Relaxed point defects in Co8N (Fm-3m)

Each is one defect in a periodic cell, named by the atoms that it adds and removes. Nearby atoms may have rearranged, and its site needn't be the most stable one. Unless it was free, the lattice is the bulk crystal's, which may come from another functional.

One interstitial H atom (Co48HN6, net moment 80.7 μB), relaxed in r2SCAN with the lattice free:
55
Lattice="-3.5926 7.1849 3.5926 10.7773 -10.7774 -0.0004 7.1855 0.0004 -7.1855" pbc="T T T"
N 14.37 -7.184 -7.179
Co 16.164 -8.982 -5.397
Co 12.573 -5.39 -5.395
Co 8.975 -1.799 -5.391
Co 14.372 -7.182 -5.302
Co 10.772 -3.595 -5.309
Co 7.184 0.001 -5.311
Co 14.37 -8.895 -3.599
N 10.79 -7.185 -3.599
Co 12.667 -7.187 -3.597
Co 14.37 -5.474 -3.599
Co 10.775 -5.302 -3.601
N 7.183 -3.577 -3.599
Co 9.067 -3.589 -3.604
Co 12.478 -3.59 -3.603
N 14.355 -3.592 -3.601
Co 10.775 -1.882 -3.601
Co 7.185 -1.699 -3.601
Co 5.473 0 -3.6
Co 8.895 0.001 -3.6
Co 7.183 1.7 -3.599
Co 5.301 3.59 -3.596
N 7.185 3.578 -3.601
Co 10.773 -3.594 -1.899
Co 7.184 0 -1.889
Co 3.596 3.596 -1.891
Co 12.567 -8.975 -1.81
Co 8.986 -5.382 -1.799
Co 12.572 -5.387 -1.805
Co 5.393 -1.801 -1.809
Co 8.981 -1.794 -1.803
Co 3.592 0 -1.76
Co 5.393 1.8 -1.809
Co 10.778 -7.187 -1.716
Co 7.181 -3.59 -1.716
Co 10.774 -8.893 -0.01
Co 9.068 -7.183 -0.006
Co 10.774 -5.477 -0.009
Co 7.186 -5.3 -0.005
Co 5.475 -3.595 -0.01
Co 8.892 -3.594 -0.009
N 10.776 -3.592 -0.022
Co 7.186 -1.884 -0.005
Co 3.59 -1.753 -0.006
Co 1.838 0.001 -0.006
H 3.591 0 -0.007
Co 5.344 0 -0.008
Co 3.592 1.754 -0.008
Co 1.707 3.595 -0.005
Co 7.182 -3.59 1.701
Co 3.59 0.001 1.746
Co 0.001 3.59 1.701
Co 8.973 -5.395 1.784
Co 5.392 -1.802 1.795
Co 1.789 1.801 1.795
